Relaxed point defects in GeKAc3Te3 (I4132)

Each is one defect in a periodic cell, named by the atoms that it adds and removes. Nearby atoms may have rearranged, and its site needn't be the most stable one. Unless it was free, the lattice is the bulk crystal's, which may come from another functional.

One Ge vacancy (Ac24Ge7K8Te24, charge +4), loosely relaxed in r2SCAN+rVV10:
63
Lattice="0 0 -13.4422 0 13.4422 0 13.4422 0 0" pbc="T T T"
Ac 5.192 1.67 -11.944
Ac 8.457 5.123 -11.903
Te 8.4 1.742 -11.823
Ac 11.611 1.863 -11.755
Te 4.934 4.923 -11.791
Ge 11.79 5.012 -11.764
Ac 1.496 5.195 -11.776
K 5.061 8.397 -11.751
Te 8.425 8.379 -11.763
K 8.406 11.742 -11.777
Te 4.935 11.869 -11.762
Te 1.62 8.401 -11.703
Te 11.882 11.871 -11.734
Ac 11.682 8.343 -11.623
Ac 1.692 11.604 -11.583
Te 4.917 1.652 -8.508
Te 11.866 1.681 -8.509
Te 1.65 4.934 -8.525
Ac 11.752 5.178 -8.49
K 8.393 1.694 -8.381
K 5.053 5.056 -8.388
Te 8.455 5.091 -8.439
Ge 11.78 8.402 -8.42
Te 5.003 8.457 -8.353
Ac 11.845 11.629 -8.394
Te 8.398 11.73 -8.37
Ge 1.677 11.796 -8.435
Ac 8.493 8.405 -8.27
Ac 1.539 8.46 -8.325
Ac 4.951 11.754 -8.269
Ac 1.668 1.5 -8.236
Te 1.679 8.429 -5.067
Ac 11.627 8.403 -5.134
Ac 1.817 11.69 -5.1
Te 11.793 11.715 -5.097
Ac 5.114 1.543 -4.983
Te 1.737 1.623 -5.043
Te 8.374 1.681 -5.017
K 11.738 1.671 -5.04
Te 5.087 5.006 -4.987
K 1.69 5.065 -5.049
Te 11.726 5.077 -5.044
Ge 8.4 8.402 -5.042
Ac 5.173 8.496 -5.04
Ac 8.306 11.63 -5.045
Ge 5.019 11.782 -5.041
Ac 8.399 5.177 -4.949
Ac 1.86 1.695 -1.84
Ac 8.342 1.821 -1.76
Ac 8.398 8.31 -1.816
Ac 5.048 11.85 -1.816
Ge 5.007 1.683 -1.65
Ac 5.173 4.958 -1.69
Ge 8.4 5.024 -1.663
K 1.666 8.412 -1.703
Te 5.073 8.405 -1.715
Te 8.344 11.799 -1.731
K 11.745 11.751 -1.697
Te 11.864 1.712 -1.566
Te 1.679 4.941 -1.579
Ac 11.628 5.051 -1.596
Te 11.71 8.349 -1.644
Te 1.708 11.888 -1.573

One Ge vacancy (Ac24Ge7K8Te24, charge +2), loosely relaxed in r2SCAN+rVV10:
63
Lattice="0 0 -13.4422 0 13.4422 0 13.4422 0 0" pbc="T T T"
Ac 5.029 1.684 -11.931
Ac 8.489 5.075 -11.894
Te 8.401 1.726 -11.808
Ac 11.772 1.85 -11.767
Ac 1.512 5.032 -11.761
Te 4.994 4.97 -11.806
Ge 11.777 5.026 -11.763
K 5.055 8.407 -11.76
Te 8.444 8.359 -11.764
K 8.395 11.75 -11.768
Te 4.956 11.847 -11.763
Te 1.635 8.403 -11.718
Te 11.833 11.811 -11.72
Ac 11.728 8.312 -11.632
Ac 1.676 11.773 -11.596
Te 11.843 1.681 -8.487
Te 1.635 4.996 -8.477
Ac 11.75 5.173 -8.505
Ac 1.681 1.514 -8.412
Te 4.965 1.638 -8.448
K 8.402 1.685 -8.39
K 5.042 5.046 -8.399
Te 8.447 5.09 -8.419
Ge 11.768 8.402 -8.41
Ac 1.547 8.491 -8.37
Te 5.023 8.451 -8.354
Ac 11.862 11.634 -8.393
Te 8.398 11.72 -8.36
Ge 1.676 11.782 -8.42
Ac 8.506 8.4 -8.276
Ac 4.935 11.754 -8.274
Te 1.677 8.449 -5.086
Ac 11.632 8.407 -5.148
Ac 1.808 11.732 -5.131
Te 11.775 11.718 -5.09
Te 1.722 1.638 -5.042
Ac 5.071 1.551 -4.952
Te 8.354 1.682 -4.999
K 11.743 1.68 -5.049
Te 5.085 5.027 -4.994
K 1.681 5.06 -5.038
Te 11.716 5.086 -5.043
Ge 8.4 8.402 -5.042
Ac 5.166 8.509 -5.044
Ac 8.293 11.636 -5.039
Ge 5.031 11.771 -5.042
Ac 8.395 5.17 -4.936
Ac 8.403 8.296 -1.81
Ac 5.049 11.865 -1.812
Ac 1.846 1.68 -1.671
Ge 5.022 1.682 -1.665
Ac 8.311 1.812 -1.714
Ac 5.17 4.94 -1.691
Ge 8.401 5.035 -1.674
K 1.676 8.4 -1.697
Te 5.083 8.403 -1.725
Te 11.713 8.356 -1.665
Te 8.351 11.78 -1.729
K 11.757 11.761 -1.685
Te 11.806 1.725 -1.611
Te 1.68 4.96 -1.599
Ac 11.632 5.052 -1.579
Te 1.722 11.839 -1.636

One Ge vacancy (Ac24Ge7K8Te24, charge +3, atomic moments summing to 0.2 μB), loosely relaxed in r2SCAN+rVV10:
63
Lattice="0 0 -13.4422 0 13.4422 0 13.4422 0 0" pbc="T T T"
Ac 5.12 1.678 -11.947
Ac 8.47 5.104 -11.903
Te 8.4 1.739 -11.82
Ac 11.678 1.866 -11.76
Te 4.958 4.947 -11.803
Ge 11.778 5.025 -11.763
Ac 1.494 5.122 -11.769
K 5.052 8.401 -11.758
Te 8.43 8.373 -11.764
K 8.403 11.751 -11.771
Te 4.946 11.858 -11.764
Te 1.623 8.401 -11.707
Te 11.858 11.845 -11.722
Ac 11.698 8.33 -11.624
Ac 1.683 11.679 -11.578
Te 4.942 1.641 -8.484
Te 11.853 1.682 -8.497
Te 1.638 4.959 -8.501
Ac 11.746 5.179 -8.497
K 8.396 1.689 -8.39
K 5.043 5.045 -8.399
Te 8.447 5.092 -8.432
Te 5.009 8.45 -8.354
Ge 11.77 8.403 -8.412
Ac 11.855 11.629 -8.389
Te 8.399 11.724 -8.363
Ge 1.678 11.781 -8.42
Ac 1.675 1.497 -8.319
Ac 8.498 8.404 -8.271
Ac 1.539 8.473 -8.341
Ac 4.944 11.75 -8.269
Te 1.679 8.434 -5.073
Ac 11.627 8.404 -5.141
Ac 1.817 11.702 -5.112
Te 11.789 11.715 -5.088
Ac 5.1 1.543 -4.97
Te 1.733 1.627 -5.041
Te 8.367 1.682 -5.011
K 11.744 1.676 -5.041
Te 5.088 5.014 -4.995
K 1.685 5.057 -5.046
Te 11.72 5.083 -5.042
Ge 8.4 8.403 -5.042
Ac 5.172 8.501 -5.042
Ac 8.301 11.632 -5.042
Ge 5.028 11.774 -5.042
Ac 8.399 5.176 -4.944
Ac 1.862 1.688 -1.761
Ac 8.398 8.306 -1.816
Ac 5.054 11.858 -1.818
Ge 5.021 1.682 -1.665
Ac 8.329 1.822 -1.743
Ac 5.173 4.948 -1.696
Ge 8.4 5.033 -1.672
K 1.671 8.408 -1.696
Te 5.078 8.404 -1.721
Te 11.71 8.356 -1.653
Te 8.353 11.795 -1.731
K 11.757 11.76 -1.685
Te 11.841 1.722 -1.586
Te 1.678 4.953 -1.591
Ac 11.626 5.056 -1.586
Te 1.72 11.862 -1.598

One Ac vacancy (Ac23Ge8K8Te24, charge -3), relaxed in r2SCAN+rVV10:
63
Lattice="0 0 -13.4422 0 13.4422 0 13.4422 0 0" pbc="T T T"
Ge 1.686 1.702 -11.93
Ac 8.541 5.031 -11.874
Ac 4.837 1.695 -11.798
Te 8.398 1.744 -11.829
Te 5.058 5.016 -11.814
Ge 11.748 5.054 -11.776
Te 1.628 8.416 -11.751
K 5.027 8.417 -11.755
Te 8.453 8.361 -11.778
Te 4.995 11.815 -11.776
Ac 11.97 1.799 -11.714
Ac 1.57 4.859 -11.723
K 8.399 11.788 -11.743
Te 11.806 11.755 -11.716
Ac 11.786 8.274 -11.61
Ac 1.679 11.989 -11.539
Te 11.788 1.692 -8.48
Ac 11.802 5.093 -8.516
Te 1.608 5.155 -8.482
Te 4.994 1.608 -8.396
K 8.394 1.669 -8.418
K 4.986 4.988 -8.396
Te 8.434 5.1 -8.4
Ge 11.732 8.398 -8.4
Ac 1.579 8.499 -8.416
Ge 1.672 11.596 -8.385
Ac 11.968 11.733 -8.392
Te 5.088 8.444 -8.349
Ac 8.553 8.411 -8.289
Te 8.394 11.699 -8.345
Ac 4.832 11.815 -8.291
Ac 11.653 8.412 -5.2
Ac 1.784 11.805 -5.229
K 11.809 1.691 -5.097
K 1.671 4.983 -5.102
Te 1.676 8.442 -5.066
Ac 5.146 8.548 -5.055
Ac 8.256 11.653 -5.057
Te 11.738 11.716 -5.071
Ac 4.99 1.572 -4.998
Te 8.357 1.689 -4.988
Te 5.088 5.063 -4.987
Te 11.699 5.101 -5.023
Ge 8.401 8.401 -5.034
Ge 5.045 11.755 -5.036
Te 1.739 1.604 -4.929
Ac 8.394 5.163 -4.922
Ac 8.401 8.269 -1.814
Ac 5.016 11.921 -1.815
Ge 5.074 1.689 -1.692
Ac 8.252 1.795 -1.675
Ac 5.147 4.889 -1.677
Ge 8.397 5.05 -1.684
K 1.68 8.405 -1.68
Te 5.097 8.404 -1.732
Te 11.705 8.358 -1.685
Te 8.35 11.75 -1.729
Te 1.734 11.777 -1.671
K 11.776 11.776 -1.672
Ac 1.786 1.67 -1.587
Te 11.714 1.738 -1.64
Te 1.676 5.02 -1.647
Ac 11.652 5.033 -1.538

One Ac vacancy (Ac23Ge8K8Te24, charge -1, atomic moments summing to 0.9 μB), relaxed in r2SCAN+rVV10:
63
Lattice="0 0 -13.4422 0 13.4422 0 13.4422 0 0" pbc="T T T"
Ge 1.687 1.69 -11.917
Ac 8.527 5.045 -11.879
Ac 4.945 1.686 -11.823
Te 8.404 1.734 -11.822
Te 5.044 4.999 -11.801
Ge 11.758 5.05 -11.77
Te 1.622 8.439 -11.757
K 5.033 8.402 -11.76
Te 8.443 8.359 -11.771
Te 4.984 11.808 -11.762
K 8.4 11.767 -11.761
Ac 11.858 1.811 -11.734
Ac 1.558 4.959 -11.726
Te 11.816 11.769 -11.725
Ac 11.755 8.283 -11.626
Ac 1.68 11.894 -11.636
Te 11.918 1.662 -8.506
Ac 11.806 5.099 -8.515
Te 1.629 5.217 -8.486
Te 4.899 1.584 -8.422
K 8.406 1.678 -8.405
K 5.001 4.987 -8.387
Te 8.456 5.092 -8.401
Ge 11.737 8.425 -8.411
Ac 1.546 8.52 -8.419
Te 5.056 8.455 -8.353
Ge 1.673 11.615 -8.394
Te 8.394 11.702 -8.352
Ac 11.856 11.704 -8.403
Ac 8.534 8.394 -8.281
Ac 4.943 11.798 -8.277
Ac 11.641 8.417 -5.185
K 11.798 1.701 -5.102
K 1.675 4.992 -5.094
Te 1.678 8.467 -5.098
Te 11.753 11.727 -5.089
Ac 1.797 11.803 -5.127
Ac 4.994 1.573 -4.992
Te 8.342 1.685 -4.99
Te 5.089 5.053 -4.98
Te 11.704 5.107 -5.033
Ge 8.4 8.404 -5.038
Ac 5.154 8.532 -5.049
Ac 8.269 11.647 -5.04
Ge 5.038 11.76 -5.038
Te 1.73 1.603 -4.873
Ac 8.395 5.163 -4.919
Ac 8.397 8.273 -1.811
Ac 5.04 11.907 -1.804
Ge 5.061 1.679 -1.656
Ac 8.263 1.805 -1.689
Ac 5.155 4.901 -1.672
Ge 8.398 5.046 -1.678
K 1.676 8.38 -1.708
Te 5.089 8.403 -1.731
Te 11.705 8.358 -1.686
Te 8.351 11.758 -1.728
K 11.761 11.772 -1.688
Ac 1.804 1.671 -1.571
Te 11.737 1.734 -1.638
Te 1.675 4.992 -1.621
Ac 11.642 5.04 -1.554
Te 1.73 11.774 -1.648

One Ac vacancy (Ac23Ge8K8Te24, charge -2, atomic moments summing to 0.5 μB), relaxed in r2SCAN+rVV10:
63
Lattice="0 0 -13.4422 0 13.4422 0 13.4422 0 0" pbc="T T T"
Ge 1.682 1.648 -11.896
Ac 8.534 5.04 -11.873
Ac 4.889 1.681 -11.798
Te 8.396 1.74 -11.824
Te 5.046 5 -11.808
Ge 11.756 5.046 -11.769
Te 1.622 8.403 -11.754
K 5.031 8.404 -11.757
Te 8.447 8.359 -11.775
Te 4.994 11.805 -11.776
K 8.399 11.778 -11.753
Ac 11.91 1.792 -11.708
Ac 1.56 4.9 -11.724
Te 11.806 11.755 -11.725
Ac 11.765 8.275 -11.617
Ac 1.678 11.902 -11.623
Te 11.812 1.701 -8.475
Ac 11.797 5.101 -8.51
Te 1.616 5.191 -8.486
Te 4.983 1.613 -8.391
K 8.399 1.681 -8.404
K 4.994 4.996 -8.393
Te 8.443 5.105 -8.4
Ge 11.737 8.422 -8.405
Ac 1.563 8.525 -8.419
Te 5.071 8.46 -8.351
Ge 1.673 11.631 -8.437
Ac 11.918 11.735 -8.407
Ac 8.545 8.405 -8.288
Te 8.395 11.703 -8.349
Ac 4.885 11.821 -8.297
Ac 11.648 8.414 -5.193
Ac 1.793 11.803 -5.191
K 11.804 1.696 -5.089
K 1.673 4.986 -5.098
Te 1.679 8.455 -5.087
Ac 5.151 8.544 -5.055
Te 11.749 11.721 -5.087
Ac 5 1.576 -4.992
Te 8.354 1.687 -4.982
Te 5.089 5.06 -4.983
Te 11.703 5.105 -5.025
Ge 8.402 8.405 -5.036
Ac 8.26 11.655 -5.048
Ge 5.038 11.761 -5.042
Te 1.739 1.6 -4.894
Ac 8.396 5.163 -4.923
Ac 8.401 8.273 -1.811
Ac 5.034 11.913 -1.814
Ge 5.064 1.684 -1.667
Ac 8.256 1.798 -1.681
Ac 5.152 4.894 -1.674
Ge 8.398 5.048 -1.68
K 1.68 8.392 -1.693
Te 5.095 8.404 -1.732
Te 11.708 8.358 -1.685
Te 1.734 11.775 -1.684
Te 8.351 11.754 -1.73
K 11.767 11.774 -1.684
Ac 1.796 1.668 -1.563
Te 11.727 1.736 -1.625
Te 1.678 4.999 -1.629
Ac 11.648 5.034 -1.542

One interstitial Te atom (Ac24Ge8K8Te25, charge -2), relaxed in r2SCAN+rVV10:
65
Lattice="0 0 -13.4422 0 13.4422 0 13.4422 0 0" pbc="T T T"
Te 8.1 1.938 -11.978
Te 12.097 11.432 -11.988
Ac 4.869 1.711 -11.891
Ac 8.528 5.066 -11.89
K 8.29 11.594 -11.92
Ge 1.693 1.67 -11.762
Ac 1.561 4.911 -11.77
Te 5.007 5.038 -11.817
Ge 11.758 5.041 -11.776
Te 8.479 8.326 -11.763
K 5.081 8.417 -11.752
Te 5.005 11.821 -11.783
Ac 11.923 1.813 -11.7
Ac 11.824 8.237 -11.655
Te 1.713 8.336 -11.691
Ac 1.733 11.856 -11.635
Te 10.016 13.4 -10.11
Ac 1.737 1.576 -8.521
Te 1.7 5.098 -8.476
Ac 11.807 5.21 -8.522
Ac 11.932 11.627 -8.458
Te 5.018 1.629 -8.381
K 5.073 5.03 -8.413
Te 8.467 5.114 -8.398
Ge 11.769 8.402 -8.393
Ac 1.567 8.524 -8.396
Ge 1.695 11.769 -8.406
K 8.339 1.827 -8.267
Te 5.009 8.407 -8.346
Ac 8.536 8.376 -8.276
Ac 4.865 11.738 -8.267
Te 12.083 2.007 -8.204
Te 8.092 11.503 -8.182
Ac 11.642 8.403 -5.175
Ac 1.8 11.762 -5.161
K 1.665 5.021 -5.073
Te 1.686 8.442 -5.069
Ac 5.181 8.539 -5.051
Te 11.745 11.72 -5.133
Te 1.731 1.622 -5.018
Te 8.344 1.68 -4.968
K 11.765 1.684 -4.958
Te 5.084 5.046 -4.993
Te 11.707 5.103 -5.012
Ge 8.41 8.38 -5.018
Ac 8.267 11.627 -5.029
Ge 5.001 11.764 -5.008
Ac 5.028 1.547 -4.908
Ac 8.409 5.173 -4.912
Ac 8.416 8.268 -1.811
Te 8.351 11.767 -1.759
K 11.773 11.757 -1.777
Ac 5.032 11.898 -1.813
Ge 5.005 1.685 -1.713
Ac 8.268 1.817 -1.691
Ac 5.173 4.911 -1.672
Te 1.68 4.994 -1.654
Ge 8.404 5.063 -1.704
Te 11.718 8.335 -1.721
Te 5.09 8.402 -1.732
Te 1.737 11.817 -1.71
Ac 1.8 1.673 -1.551
Te 11.746 1.718 -1.587
K 1.674 8.417 -1.648
Ac 11.635 5.034 -1.547

One interstitial Te atom (Ac24Ge8K8Te25, charge -1, atomic moments summing to 0.5 μB), loosely relaxed in r2SCAN+rVV10:
65
Lattice="0 0 -13.4422 0 13.4422 0 13.4422 0 0" pbc="T T T"
K 8.027 11.41 -11.992
Te 12.137 11.358 -11.99
Ac 4.876 1.74 -11.875
Te 8.114 1.908 -11.869
Ac 8.525 5.038 -11.87
Ac 1.595 4.953 -11.752
Te 5.018 5.059 -11.805
Ge 11.761 5.056 -11.755
Te 4.923 11.853 -11.76
Ge 1.719 1.711 -11.738
Ac 12.012 1.93 -11.732
Te 8.473 8.264 -11.733
Te 1.689 8.374 -11.671
K 5.054 8.429 -11.736
Ac 11.805 8.178 -11.62
Ac 1.735 11.908 -11.594
Te 10.152 13.109 -10.685
Ac 1.74 1.597 -8.487
Ac 11.791 5.189 -8.484
Ac 11.912 11.648 -8.453
Te 5.046 1.648 -8.374
K 8.474 1.65 -8.387
Te 1.674 5.088 -8.442
K 5.074 5.053 -8.398
Te 8.47 5.064 -8.375
Ge 11.765 8.405 -8.379
Ac 1.559 8.545 -8.38
Ge 1.685 11.792 -8.379
Te 11.974 1.873 -8.293
Ac 8.528 8.372 -8.259
Te 5.028 8.45 -8.331
Te 8.187 11.595 -8.231
Ac 4.883 11.77 -8.243
Ac 11.641 8.416 -5.162
Te 1.68 8.462 -5.059
Te 11.736 11.735 -5.137
Ac 1.793 11.777 -5.145
Te 1.739 1.648 -5.009
Te 8.356 1.684 -4.979
K 11.774 1.701 -4.976
K 1.678 5.053 -5.032
Te 5.088 5.057 -4.979
Te 11.716 5.11 -5.004
Ge 8.402 8.39 -5.017
Ac 5.166 8.541 -5.025
Ac 8.266 11.639 -5.03
Ge 5.007 11.773 -5.011
Ac 5.045 1.565 -4.909
Ac 8.409 5.165 -4.909
Ac 8.413 8.265 -1.807
Te 8.332 11.774 -1.767
K 11.737 11.792 -1.782
Ac 5.01 11.906 -1.817
Ge 5.023 1.694 -1.694
Ac 8.271 1.813 -1.663
Ac 5.168 4.926 -1.661
Ge 8.403 5.051 -1.685
Te 5.097 8.419 -1.708
Te 11.713 8.354 -1.695
Te 1.711 11.841 -1.682
Te 11.757 1.743 -1.586
Te 1.677 5.015 -1.625
Ac 11.637 5.054 -1.553
K 1.676 8.436 -1.637
Ac 1.812 1.7 -1.547

One interstitial Ge atom (Ac24Ge9K8Te24, charge +2), relaxed in r2SCAN+rVV10:
65
Lattice="0 0 -13.4422 0 13.4422 0 13.4422 0 0" pbc="T T T"
Ge 13.265 3.208 -13.023
Ac 4.787 1.742 -11.973
Ac 8.509 4.989 -11.952
Te 5.12 5.054 -11.859
Ac 1.81 5.196 -11.875
Ge 1.422 1.721 -11.787
Te 8.143 1.671 -11.787
Ge 11.774 4.804 -11.763
Te 8.515 8.269 -11.786
Te 1.657 8.506 -11.772
K 5.101 8.494 -11.802
K 8.26 11.652 -11.792
Te 4.873 11.904 -11.805
Ac 11.795 8.19 -11.66
Te 11.715 11.576 -11.71
Ac 1.588 11.886 -11.682
Ac 11.373 1.382 -11.421
Te 1.683 5.068 -8.579
Ac 1.592 1.573 -8.473
Te 4.887 1.68 -8.488
Te 8.513 5.064 -8.466
Ac 11.819 5.1 -8.459
Ge 11.801 8.317 -8.452
Ge 1.657 11.801 -8.461
K 8.281 1.673 -8.353
K 5.097 5.077 -8.448
Ac 1.602 8.537 -8.421
Te 5.065 8.486 -8.397
Ac 11.878 11.541 -8.351
Te 8.41 11.703 -8.392
Ac 8.54 8.371 -8.3
Ac 4.91 11.801 -8.323
Te 11.732 1.627 -8.25
K 1.766 5.09 -5.17
Ac 11.671 8.382 -5.167
Ac 1.816 11.788 -5.176
Te 1.723 1.677 -5.087
Te 11.785 5.047 -5.067
Te 5.16 5.061 -5.072
Ge 8.447 8.396 -5.069
Te 1.706 8.486 -5.136
Ac 5.188 8.54 -5.078
Ac 8.29 11.642 -5.067
Te 11.778 11.685 -5.072
Ge 5.042 11.802 -5.084
Ac 5.055 1.588 -4.995
Te 8.373 1.676 -4.979
Ac 8.448 5.16 -4.961
K 11.768 1.636 -4.879
Ac 5.029 11.917 -1.855
Ac 5.234 5 -1.772
Te 1.902 5.226 -1.814
Ac 8.452 8.289 -1.841
Te 5.152 8.473 -1.756
Ge 5.016 1.746 -1.714
Ac 8.207 1.806 -1.698
Ac 1.829 1.862 -1.688
Ge 8.489 5.039 -1.715
Ac 11.735 5.051 -1.665
Te 11.774 8.333 -1.678
K 1.735 8.564 -1.746
K 11.771 11.711 -1.682
Te 8.359 11.79 -1.748
Te 1.715 11.967 -1.715
Te 11.703 1.667 -1.392

One interstitial Ge atom (Ac24Ge9K8Te24, charge +4), loosely relaxed in r2SCAN+rVV10:
65
Lattice="0 0 -13.4422 0 13.4422 0 13.4422 0 0" pbc="T T T"
Ac 1.544 11.535 -12.052
Ac 5.07 1.696 -11.989
Ac 8.505 5.058 -11.925
Te 8.407 1.714 -11.828
Te 5.038 4.967 -11.825
Ge 11.822 4.994 -11.763
Te 1.642 8.309 -11.769
Te 8.445 8.348 -11.804
K 5.068 8.375 -11.808
K 8.347 11.734 -11.835
Te 4.899 11.801 -11.81
Te 11.762 11.755 -11.825
Ac 11.758 1.791 -11.718
Ac 1.577 4.977 -11.734
Ac 11.712 8.261 -11.715
Ge 1.685 1.622 -11.581
Ge 2.693 0.149 -9.988
Te 4.715 1.636 -8.462
Ac 11.673 5.266 -8.537
Ge 11.78 8.498 -8.474
Ac 1.528 8.574 -8.454
Ac 11.736 11.696 -8.522
Ge 1.669 11.968 -8.536
K 8.232 1.735 -8.423
Te 11.632 1.734 -8.414
K 5.027 5.088 -8.432
Te 8.407 5.123 -8.445
Te 1.615 5.254 -8.417
Te 4.987 8.485 -8.407
Te 8.381 11.766 -8.424
Ac 8.481 8.421 -8.324
Ac 5.047 11.739 -8.257
Ac 1.336 2.084 -7.993
Ac 11.639 8.444 -5.201
Te 1.684 8.552 -5.188
Ac 1.858 11.807 -5.16
Te 11.833 11.764 -5.236
Te 11.74 5.114 -5.088
Ge 8.405 8.434 -5.099
Ac 5.18 8.508 -5.079
Ac 8.332 11.658 -5.074
Ge 5.032 11.801 -5.101
Te 8.324 1.698 -5.031
K 11.693 1.707 -4.962
Te 5.084 5.028 -5.027
Ac 8.412 5.182 -4.953
Ac 5.064 1.588 -4.893
K 1.691 5.179 -4.935
Te 1.7 1.69 -4.835
Ac 5.096 11.87 -1.854
K 1.698 8.347 -1.796
Ac 8.423 8.296 -1.846
Te 5.093 8.427 -1.77
Te 1.727 11.813 -1.832
Te 8.365 11.787 -1.784
K 11.739 11.766 -1.816
Ge 5.036 1.672 -1.685
Ac 8.354 1.821 -1.73
Ac 5.199 4.973 -1.704
Ge 8.422 5.035 -1.7
Te 11.742 8.355 -1.723
Te 11.833 1.714 -1.56
Te 1.706 4.951 -1.557
Ac 11.665 5.036 -1.599
Ac 1.853 1.687 -1.528

One interstitial Ge atom (Ac24Ge9K8Te24, charge -2), loosely relaxed in r2SCAN+rVV10:
65
Lattice="0 0 -13.4422 0 13.4422 0 13.4422 0 0" pbc="T T T"
Ac 4.837 1.729 -11.879
Ac 8.503 5.055 -11.857
Te 8.377 1.745 -11.793
Ac 1.519 4.934 -11.75
Ge 1.603 1.683 -11.733
Ac 11.826 1.816 -11.739
Te 5.006 5.046 -11.717
Ge 11.715 5.062 -11.715
Te 1.597 8.416 -11.696
Te 8.417 8.379 -11.722
K 5.007 8.452 -11.719
Te 4.97 11.836 -11.734
K 8.363 11.793 -11.743
Te 11.778 11.773 -11.702
Ac 11.73 8.287 -11.631
Ac 1.661 11.911 -11.641
Ac 1.64 1.562 -8.52
Te 4.96 1.676 -8.457
Ac 11.733 5.187 -8.498
K 8.358 1.712 -8.402
Te 11.756 1.706 -8.435
Te 1.598 5.056 -8.42
K 5.012 5.078 -8.361
Te 8.423 5.116 -8.38
Ge 11.734 8.425 -8.391
Ac 1.545 8.542 -8.388
Ge 1.657 11.749 -8.417
Ac 11.866 11.659 -8.389
Te 5.018 8.479 -8.341
Te 8.381 11.745 -8.329
Ac 4.89 11.786 -8.276
Ac 8.489 8.426 -8.242
Te 1.571 1.525 -5.171
Ac 1.77 11.742 -5.166
Te 1.646 8.419 -5.079
Ac 11.617 8.427 -5.142
Te 11.719 11.737 -5.078
Ge 5.004 11.764 -5.06
Ac 4.976 1.518 -5.048
Te 8.302 1.727 -5.002
K 11.685 1.707 -5.027
K 1.716 4.972 -4.966
Te 11.7 5.117 -5.029
Te 5.13 5.23 -5.041
Ge 8.399 8.457 -5.012
Ac 5.152 8.562 -5.009
Ac 8.228 11.679 -5.002
Ac 8.368 5.216 -4.886
Ge 3.882 3.047 -2.772
Ac 8.397 8.347 -1.774
Ac 5.002 11.894 -1.805
Ac 8.228 1.868 -1.689
K 1.649 8.418 -1.66
Te 11.695 8.402 -1.662
Te 5.055 8.554 -1.678
Te 1.682 11.787 -1.696
Te 8.341 11.805 -1.696
K 11.723 11.788 -1.669
Te 11.647 1.74 -1.612
Ge 8.432 5.117 -1.649
Ac 5.279 5.24 -1.554
Ge 5.167 1.496 -1.49
Ac 1.605 1.654 -1.522
Te 1.508 5.095 -1.543
Ac 11.613 5.061 -1.529

One interstitial Ge atom (Ac24Ge9K8Te24, charge +3, atomic moments summing to 0.5 μB), loosely relaxed in r2SCAN+rVV10:
65
Lattice="0 0 -13.4422 0 13.4422 0 13.4422 0 0" pbc="T T T"
Ge 13.263 3.19 -12.943
Ac 4.822 1.723 -11.971
Ac 8.483 5.003 -11.964
Te 5.122 5.038 -11.861
Ge 1.433 1.725 -11.792
Te 8.149 1.682 -11.802
Ge 11.804 4.819 -11.78
Ac 1.838 5.215 -11.79
Te 8.516 8.271 -11.797
Te 1.654 8.495 -11.768
K 5.103 8.484 -11.81
K 8.262 11.651 -11.803
Te 4.879 11.891 -11.816
Ac 11.791 8.22 -11.655
Te 11.729 11.572 -11.724
Ac 1.602 11.853 -11.694
Ac 11.337 1.338 -11.414
Ac 1.6 1.589 -8.451
Te 4.89 1.683 -8.498
Te 1.699 5.075 -8.521
Te 8.541 5.07 -8.49
Ge 11.805 8.326 -8.455
Ge 1.656 11.823 -8.483
K 8.285 1.684 -8.356
K 5.117 5.08 -8.444
Ac 11.837 5.119 -8.436
Ac 1.609 8.547 -8.415
Te 5.066 8.489 -8.409
Ac 11.876 11.552 -8.355
Te 8.419 11.715 -8.406
Te 11.74 1.645 -8.265
Ac 8.538 8.384 -8.309
Ac 4.924 11.803 -8.334
Ac 11.666 8.395 -5.164
Ac 1.82 11.788 -5.179
Te 1.723 1.681 -5.084
K 1.751 5.096 -5.106
Te 5.145 5.062 -5.065
Te 11.775 5.057 -5.063
Ge 8.442 8.398 -5.077
Te 1.702 8.49 -5.134
Ac 5.187 8.544 -5.092
Ac 8.29 11.649 -5.079
Te 11.78 11.696 -5.081
Ge 5.04 11.804 -5.094
Ac 5.057 1.584 -5.011
Te 8.37 1.688 -4.986
Ac 8.432 5.171 -4.984
K 11.765 1.644 -4.886
Ac 8.436 8.308 -1.851
Ac 5.035 11.894 -1.867
Ac 5.207 4.992 -1.778
Te 5.135 8.448 -1.766
Te 8.363 11.802 -1.755
Ge 5.023 1.739 -1.715
Ac 1.866 1.788 -1.717
Ac 8.213 1.805 -1.714
Ge 8.472 5.037 -1.714
Te 1.817 5.143 -1.719
Ac 11.668 5.079 -1.696
Te 11.76 8.34 -1.675
K 1.724 8.519 -1.745
K 11.77 11.724 -1.696
Te 1.718 11.928 -1.719
Te 11.748 1.708 -1.382
